Relaxed structures: Cmcm SnSe(010) on P63mc AlN(10-10)

5 cells of SnSe(010) on 6 of AlN(10-10), with [101] along [1-210]; the film is strained by +3.4% and −0.6% in the plane and −0.4% along its normal. The learned potential PET-MAD placed the film on the substrate, for up to three pairs of terminations. DFT then relaxed up to 6 Å on each side of the interface, with the rest of the substrate held and the rest of the film rigid, and the same atoms of each slab alone.

The interface (84 Al, 84 N, 40 Se and 40 Sn atoms), relaxed in r2SCAN+rVV10:
248
Lattice="-6.2031 0 0 -3.1016 -14.9154 0 0 0 53.76" pbc="T T F"
N -6.205 -11.828 6.82
N -3.103 -11.828 6.82
N -6.205 -6.856 6.82
N -3.103 -6.856 6.82
N -6.205 -1.884 6.82
N -3.103 -1.884 6.82
Al -6.206 -10.077 7.016
Al -3.104 -10.077 7.016
Al -6.206 -5.106 7.016
Al -3.104 -5.106 7.016
Al -6.206 -0.134 7.016
Al -3.104 -0.134 7.016
N -7.757 -14.311 7.649
N -4.655 -14.311 7.649
Al -7.755 -12.411 7.586
Al -4.653 -12.411 7.586
N -7.757 -9.339 7.649
N -4.655 -9.339 7.649
Al -4.653 -7.439 7.586
Al -1.552 -7.439 7.586
N -4.655 -4.367 7.649
N -1.553 -4.367 7.649
Al -4.653 -2.468 7.586
Al -1.552 -2.468 7.586
N -7.755 -11.851 9.459
N -4.654 -11.851 9.459
Al -7.755 -9.966 9.495
Al -4.654 -9.966 9.495
N -4.654 -6.879 9.459
N -1.552 -6.879 9.459
Al -4.654 -4.994 9.495
Al -1.552 -4.994 9.495
N -4.654 -1.907 9.459
N -1.552 -1.907 9.459
Al -4.654 -0.023 9.495
Al -1.552 -0.023 9.495
N -6.205 -14.329 10.345
N -3.103 -14.329 10.345
Al -6.204 -12.426 10.342
Al -3.103 -12.426 10.342
N -6.205 -9.357 10.345
N -3.103 -9.357 10.345
Al -6.204 -7.454 10.342
Al -3.103 -7.454 10.342
N -6.205 -4.386 10.345
N -3.103 -4.386 10.345
Al -6.204 -2.482 10.342
Al -3.103 -2.482 10.342
N -6.203 -11.849 12.14
N -3.102 -11.849 12.14
Al -6.203 -9.952 12.14
Al -3.102 -9.952 12.14
N -6.203 -6.878 12.14
N -3.102 -6.878 12.14
Al -6.203 -4.98 12.14
Al -3.102 -4.98 12.14
N -6.203 -1.906 12.14
N -3.102 -1.906 12.14
Al -6.203 -0.008 12.14
Al -3.102 -0.008 12.14
N -7.754 -14.335 13.035
N -4.652 -14.335 13.035
Al -7.754 -12.438 13.035
Al -4.652 -12.438 13.035
N -7.754 -9.364 13.035
N -4.652 -9.364 13.035
Al -7.754 -7.466 13.035
Al -4.652 -7.466 13.035
N -4.652 -4.392 13.035
N -1.551 -4.392 13.035
Al -4.652 -2.494 13.035
Al -1.551 -2.494 13.035
N -7.754 -11.849 14.826
N -4.652 -11.849 14.826
Al -7.754 -9.952 14.826
Al -4.652 -9.952 14.826
N -4.652 -6.878 14.826
N -1.551 -6.878 14.826
Al -4.652 -4.98 14.826
Al -1.551 -4.98 14.826
N -4.652 -1.906 14.826
N -1.551 -1.906 14.826
Al -4.652 -0.008 14.826
Al -1.551 -0.008 14.826
N -6.203 -14.335 15.721
N -3.102 -14.335 15.721
Al -6.203 -12.438 15.721
Al -3.102 -12.438 15.721
N -6.203 -9.364 15.721
N -3.102 -9.364 15.721
Al -6.203 -7.466 15.721
Al -3.102 -7.466 15.721
N -6.203 -4.392 15.721
N -3.102 -4.392 15.721
Al -6.203 -2.494 15.721
Al -3.102 -2.494 15.721
N -6.203 -11.849 17.512
N -3.102 -11.849 17.512
Al -6.203 -9.952 17.512
Al -3.102 -9.952 17.512
N -6.203 -6.878 17.512
N -3.102 -6.878 17.512
Al -6.203 -4.98 17.512
Al -3.102 -4.98 17.512
N -6.203 -1.906 17.512
N -3.102 -1.906 17.512
Al -6.203 -0.008 17.512
Al -3.102 -0.008 17.512
N -7.754 -14.335 18.407
N -4.652 -14.335 18.407
Al -7.754 -12.438 18.407
Al -4.652 -12.438 18.407
N -7.754 -9.364 18.407
N -4.652 -9.364 18.407
Al -7.754 -7.466 18.407
Al -4.652 -7.466 18.407
N -4.652 -4.392 18.407
N -1.551 -4.392 18.407
Al -4.652 -2.494 18.407
Al -1.551 -2.494 18.407
N -4.663 -11.851 20.187
N -7.745 -11.845 20.197
Al -7.763 -9.941 20.198
Al -4.648 -9.95 20.191
N -4.655 -6.871 20.197
N -1.555 -6.87 20.209
Al -4.653 -4.975 20.206
Al -1.545 -4.967 20.219
N -4.643 -1.902 20.201
N -1.54 -1.907 20.207
Al -4.645 -0.007 20.205
Al -1.552 -0.008 20.214
Al -3.106 -12.447 21.042
N -6.207 -14.329 21.118
N -3.093 -14.34 21.094
Al -6.2 -12.441 21.095
N -6.197 -9.359 21.05
N -3.112 -9.357 21.084
Al -6.202 -7.461 21.088
Al -3.112 -7.469 21.09
N -6.187 -4.389 21.117
N -3.111 -4.388 21.096
Al -6.186 -2.499 21.098
Al -3.094 -2.494 21.095
N -3.129 -11.834 22.791
Al -6.226 -9.935 22.838
Al -9.281 -14.891 22.916
N -6.184 -11.839 22.932
Al -3.091 -9.942 22.913
N -6.195 -6.861 22.904
N -3.134 -6.872 22.91
Al -3.087 -4.969 22.913
N -6.162 -1.875 22.91
N -3.084 -1.861 22.891
Al -6.216 -14.876 22.953
Al -6.209 -4.964 22.962
Al -4.604 -12.495 23.715
Al -7.8 -12.374 23.698
N -4.683 -9.392 23.724
N -7.73 -9.341 23.67
Al -7.763 -7.545 23.671
Al -4.67 -7.541 23.738
N -1.563 -4.358 23.711
Al -1.527 -2.562 23.685
N -4.633 -14.325 23.771
N -7.768 -14.231 23.826
N -4.63 -4.366 23.816
Al -4.615 -2.498 23.752
Se -2.754 -11.598 25.769
Sn -5.434 -9.986 25.777
Sn -1.51 -0.628 25.814
Sn -4.114 -4.635 25.996
Se -4.137 -1.944 26.098
Sn -8.231 -14.225 26.15
Se -4.953 -7.391 26.219
Sn -1.579 -6.355 26.182
Se -5.78 -13.302 26.64
Se -6.653 -4.098 26.782
Sn -8.071 -10.978 28.408
Se -1.604 -7.353 28.674
Se -4.396 -10.276 28.884
Se -1.691 -1.283 28.9
Se -8.572 -13.497 29.125
Se -3.639 -4.45 29.139
Sn -4.307 -7.675 29.274
Sn -0.982 -4.656 29.43
Sn -4.231 -1.9 29.371
Sn -5.025 -13.581 29.453
Sn -7.044 -14.53 32.265
Sn -3.942 -11.547 32.265
Sn -7.044 -8.564 32.265
Sn -3.942 -5.581 32.265
Sn -0.841 -2.598 32.265
Se -3.942 -14.53 32.483
Se -7.043 -11.547 32.483
Se -3.942 -8.564 32.483
Se -7.043 -5.581 32.483
Se -3.942 -2.598 32.483
Se -7.042 -14.53 34.956
Se -3.941 -11.546 34.956
Se -7.042 -8.563 34.956
Se -3.941 -5.58 34.956
Se -0.839 -2.597 34.956
Sn -3.942 -14.529 35.175
Sn -7.043 -11.546 35.175
Sn -3.942 -8.563 35.175
Sn -7.043 -5.58 35.175
Sn -3.942 -2.597 35.175
Sn -8.595 -13.039 38.112
Sn -5.493 -10.056 38.112
Sn -2.392 -7.073 38.112
Sn -5.493 -4.09 38.112
Sn -2.392 -1.106 38.112
Se -5.493 -13.039 38.33
Se -2.391 -10.056 38.33
Se -5.493 -7.073 38.33
Se -2.391 -4.09 38.33
Se -5.493 -1.107 38.33
Se -8.593 -13.038 40.803
Se -5.492 -10.055 40.803
Se -2.39 -7.072 40.803
Se -5.492 -4.089 40.803
Se -2.39 -1.106 40.803
Sn -5.492 -13.038 41.022
Sn -2.391 -10.055 41.022
Sn -5.492 -7.072 41.022
Sn -2.391 -4.089 41.022
Sn -5.492 -1.106 41.022
Sn -7.338 -14.34 43.99
Sn -4.236 -11.357 43.99
Sn -7.338 -8.374 43.99
Sn -4.236 -5.391 43.99
Sn -1.135 -2.407 43.99
Se -3.925 -14.372 44.228
Se -7.027 -11.389 44.228
Se -3.925 -8.406 44.228
Se -7.027 -5.423 44.228
Se -3.925 -2.44 44.228
Se -7.024 -14.373 46.684
Se -3.923 -11.39 46.684
Se -7.024 -8.407 46.684
Se -3.923 -5.424 46.684
Se -0.821 -2.441 46.684
Sn -4.217 -14.395 46.92
Sn -7.319 -11.412 46.92
Sn -4.217 -8.429 46.92
Sn -7.319 -5.446 46.92
Sn -4.217 -2.463 46.92

The strained slab of Cmcm SnSe(010) alone (40 Se and 40 Sn atoms), relaxed in r2SCAN+rVV10:
80
Lattice="-6.2031 0 0 -3.1016 -14.9154 0 0 0 34.56" pbc="T T F"
Sn -8.743 -13.024 7.016
Sn -5.471 -10.065 7.003
Sn -2.23 -7.091 7.016
Sn -5.602 -4.087 7.02
Sn -2.726 -1.115 7.017
Se -5.363 -12.854 7.276
Se -2.059 -9.889 7.286
Se -5.663 -6.867 7.295
Se -2.803 -3.917 7.28
Se -5.512 -0.899 7.282
Se -8.48 -12.854 9.701
Se -5.188 -9.884 9.683
Se -2.545 -6.88 9.695
Se -5.876 -3.916 9.701
Se -2.419 -0.908 9.698
Sn -5.646 -13.03 9.966
Sn -2.377 -10.068 9.973
Sn -5.326 -7.091 9.984
Sn -2.475 -4.094 9.966
Sn -5.822 -1.113 9.971
Sn -7.138 -14.306 12.933
Sn -4.036 -11.323 12.933
Sn -7.138 -8.339 12.933
Sn -4.036 -5.356 12.933
Sn -0.935 -2.373 12.933
Se -4.036 -14.306 13.151
Se -7.137 -11.323 13.151
Se -4.036 -8.34 13.151
Se -7.137 -5.357 13.151
Se -4.036 -2.373 13.151
Se -7.136 -14.305 15.624
Se -4.035 -11.322 15.624
Se -7.136 -8.339 15.624
Se -4.035 -5.356 15.624
Se -0.933 -2.373 15.624
Sn -4.035 -14.305 15.843
Sn -7.137 -11.322 15.843
Sn -4.035 -8.339 15.843
Sn -7.137 -5.356 15.843
Sn -4.036 -2.372 15.843
Sn -8.689 -12.814 18.78
Sn -5.587 -9.831 18.78
Sn -2.486 -6.848 18.78
Sn -5.587 -3.865 18.78
Sn -2.486 -0.882 18.78
Se -5.587 -12.814 18.998
Se -2.485 -9.831 18.998
Se -5.587 -6.848 18.998
Se -2.485 -3.865 18.998
Se -5.587 -0.882 18.998
Se -8.687 -12.813 21.471
Se -5.586 -9.83 21.471
Se -2.484 -6.847 21.471
Se -5.586 -3.864 21.471
Se -2.484 -0.881 21.471
Sn -5.586 -12.813 21.69
Sn -2.485 -9.83 21.69
Sn -5.586 -6.847 21.69
Sn -2.485 -3.864 21.69
Sn -5.586 -0.881 21.69
Sn -7.432 -14.115 24.658
Sn -4.33 -11.132 24.658
Sn -7.432 -8.149 24.658
Sn -4.33 -5.166 24.658
Sn -1.228 -2.183 24.658
Se -4.019 -14.147 24.896
Se -7.121 -11.164 24.896
Se -4.019 -8.181 24.896
Se -7.121 -5.198 24.896
Se -4.019 -2.215 24.896
Se -7.118 -14.149 27.352
Se -4.017 -11.165 27.352
Se -7.118 -8.182 27.352
Se -4.017 -5.199 27.352
Se -0.915 -2.216 27.352
Sn -4.311 -14.171 27.588
Sn -7.413 -11.188 27.588
Sn -4.311 -8.204 27.588
Sn -1.21 -5.221 27.588
Sn -4.311 -2.238 27.588
